Relaxed structures from a DFT study of a vacancy of Mg next to a vacancy of O in MgO (Fm-3m)

They can include metastable forms, forms that only their symmetry keeps from distorting, and reference structures, such as a clean host or a free molecule. Many lattices were held, and may come from another functional. Learned potentials proposed many of the starting structures, and made any amorphous part.

A supercell with the defect (79 Mg and 79 O atoms, charge +1, net moment 1 μB), relaxed in HSE06:
158
Lattice="4.2038 8.4076 -8.4076 8.4076 8.4076 4.2038 8.4076 -8.4076 4.2038" pbc="T T T"
Mg 6.249 8.403 -6.361
O 8.412 4.195 -6.3
O 6.298 6.314 -6.312
Mg 4.201 6.37 -6.263
Mg 10.318 2.036 -4.206
O 8.347 2.113 -4.209
O 10.563 4.132 -4.207
Mg 4.197 4.211 -4.2
O 6.29 4.211 -4.208
Mg 8.38 4.205 -4.209
O 4.196 6.293 -4.18
Mg 6.302 6.314 -4.203
O 8.416 6.288 -4.208
Mg 10.495 6.324 -4.206
O 6.314 8.411 -4.192
Mg 8.398 8.402 -4.215
O 10.509 8.406 -4.205
O 8.406 10.518 -4.216
Mg 10.504 10.499 -4.207
O 10.537 12.637 -4.21
Mg 10.564 -0.004 -2.159
O 10.558 2.091 -2.152
O 14.663 2.091 -2.151
O 12.609 4.131 -2.156
O 8.395 0.003 -2.094
O 2.053 2.091 -2.052
Mg 4.227 2.09 -2.111
O 6.306 2.104 -2.102
Mg 8.385 2.09 -2.093
O 4.193 4.188 -2.088
Mg 6.306 4.204 -2.102
O 8.419 4.188 -2.116
Mg 10.516 4.183 -2.11
Mg 14.705 4.183 -2.108
O 6.306 6.298 -2.102
Mg 8.41 6.293 -2.111
O 10.522 6.286 -2.119
Mg 12.609 6.324 -2.087
O 14.697 6.286 -2.115
Mg 6.306 8.401 -2.102
O 8.414 8.401 -2.12
Mg 10.512 8.405 -2.111
O 12.61 8.406 -2.102
Mg 14.704 8.405 -2.105
Mg 8.412 10.513 -2.123
O 10.517 10.517 -2.12
Mg 12.609 10.499 -2.097
O 14.696 10.517 -2.109
Mg 16.785 10.5 -2.115
Mg 10.513 12.629 -2.114
O 12.606 12.637 -2.129
Mg 14.701 12.629 -2.106
O 12.61 0.019 -1.976
Mg 12.609 2.036 -1.911
Mg 6.315 -2.114 0.002
O 8.412 -2.12 0.008
Mg 10.507 -2.098 0.003
O 2.229 0.019 0.002
Mg 4.253 -0.019 0.004
O 6.323 -0.007 0.006
Mg 8.418 -0.005 -0.01
O 10.498 0.003 0.019
Mg 12.607 -0.019 0.049
Mg 2.293 2.036 0.002
O 4.265 2.113 0.005
Mg 6.326 2.106 0.004
O 8.419 2.111 -0.002
Mg 10.497 2.092 0.03
Mg 14.723 2.09 0.023
Mg 4.231 4.205 0.005
O 6.322 4.211 0.003
Mg 8.415 4.212 -0.005
O 10.515 4.194 -0.005
Mg 12.606 4.205 0.027
O 14.699 4.188 -0.012
Mg 16.811 4.212 -0.008
Mg 6.309 6.314 -0.001
O 8.416 6.293 -0.024
Mg 10.512 6.31 -0.003
O 12.607 6.287 -0.009
Mg 14.704 6.293 -0.003
O 16.791 6.293 -0.008
Mg 18.875 6.371 -0.003
Mg 8.412 8.389 -0.049
O 10.521 8.41 -0.02
Mg 12.6 8.402 0.009
O 14.696 8.401 -0.007
Mg 16.766 8.389 -0.005
O 18.79 8.427 -0.002
Mg 10.522 10.499 -0.03
O 12.6 10.518 0.001
Mg 14.693 10.513 -0.005
O 10.504 12.602 0.004
O 12.606 2.113 0.06
O 8.409 8.427 1.975
Mg 6.314 -4.225 2.108
Mg 10.503 -4.225 2.11
Mg 4.207 -2.097 2.104
O 6.322 -2.121 2.114
Mg 8.41 -2.084 2.087
O 10.497 -2.121 2.118
Mg 12.609 -2.114 2.111
O 4.224 0.002 2.113
Mg 6.314 -0.002 2.104
O 8.408 -0.001 2.102
Mg 10.507 -0.002 2.11
O 12.605 -0.007 2.119
Mg 4.234 2.092 2.114
O 6.323 2.109 2.109
Mg 8.41 2.091 2.096
O 10.502 2.109 2.119
Mg 12.607 2.106 2.122
O 14.713 2.104 2.101
O 4.199 4.194 2.096
Mg 6.318 4.221 2.105
O 8.413 4.23 2.129
Mg 10.506 4.221 2.114
O 12.608 4.211 2.117
Mg 14.713 4.204 2.102
O 16.819 4.211 2.086
O 6.313 6.314 2.107
O 10.504 6.314 2.109
Mg 12.612 6.314 2.105
O 14.713 6.298 2.102
Mg 16.814 6.314 2.098
O 18.923 6.314 2.094
Mg 8.41 6.372 2.059
O 12.624 8.411 2.094
Mg 14.713 8.401 2.102
O 8.41 -4.276 2.155
Mg 10.455 8.404 2.158
O 16.821 2.113 4.143
O 10.456 -4.276 4.206
Mg 8.408 -4.026 4.204
O 8.408 -2.068 4.204
Mg 10.524 -2.084 4.206
O 12.603 -2.12 4.208
Mg 8.408 0.005 4.204
O 10.51 -0.001 4.204
Mg 12.621 -0.005 4.214
O 14.705 0.003 4.191
O 8.408 2.079 4.204
Mg 10.515 2.091 4.206
O 12.613 2.11 4.215
Mg 14.704 2.09 4.181
Mg 8.408 4.084 4.204
O 10.482 4.23 4.209
Mg 12.616 4.212 4.211
O 14.727 4.188 4.215
Mg 16.82 4.206 4.176
O 8.407 6.319 4.203
O 12.635 6.293 4.212
Mg 10.552 6.371 4.206
Mg 16.817 2.037 6.114
Mg 12.608 -2.097 6.303
O 12.592 0.003 6.294
Mg 14.77 -0.004 6.36
O 14.763 2.091 6.354
